Tetragonal Hf4VMo3Ga4 from first principles

Hf4VMo3Ga4 was built from HfVGa (P4/nmm; itself a constructed crystal) by replacing 75% of the V by Mo in an ordered pattern.

r2SCAN: meta-GGA DFT, gave the structure
PET-OMat-S: machine-learned potential, relaxed for itself

Computing times, on virtual CPUs of a shared AMD EPYC server
Method | k-points | One run
r2SCAN | 6×6×6 | 98 s on 1 CPU
PET-OMat-S | n/a | under 1 s on 1 CPU
One run is the wall time to compute the 12-atom cell from scratch, at fixed geometry with those k-points, plus any analysis of its bands, orbitals and charges, which differs between methods.

The density of states is a broadened average over interpolated bands, and can be 20% or more from the value at the Fermi level itself.

The crystal is tetragonal (I-42m). Its primitive cell in extended XYZ format, in Å:
12
Lattice="-3.7335 3.7335 0 -3.7335 -3.7335 0 3.7335 0 7.3876" pbc="T T T"
Mo 0 0 0
Mo -3.733 0 0
Mo -1.867 -1.867 0
V -1.867 1.867 0
Ga 1.867 0.037 5.478
Ga -1.867 -0.037 5.478
Ga -3.77 -1.867 1.91
Ga -3.697 1.867 1.91
Hf -5.6 0.027 2.669
Hf -1.867 -0.027 2.669
Hf -0.027 1.867 4.719
Hf 0.027 -1.867 4.719

Property | Method and value
Formation energy (eV/atom) | r2SCAN gives −0.424, PET-OMat-S gives −0.338
Volume per atom (Å³) | r2SCAN gives 17.16, PET-OMat-S gives 17.43
Bulk modulus (GPa) | PET-OMat-S gives 152
Density of states within 0.4 eV of E_F (states/eV per atom) | r2SCAN gives 0.54

It has no band gap in r2SCAN, and the states at the Fermi level are mainly Hf d and Mo d.

At 0 K, r2SCAN finds no imaginary vibration at the zone centre. Its r2SCAN energy of mixing from HfVGa and HfMoGa in the P4/nmm structure is −17 meV/atom.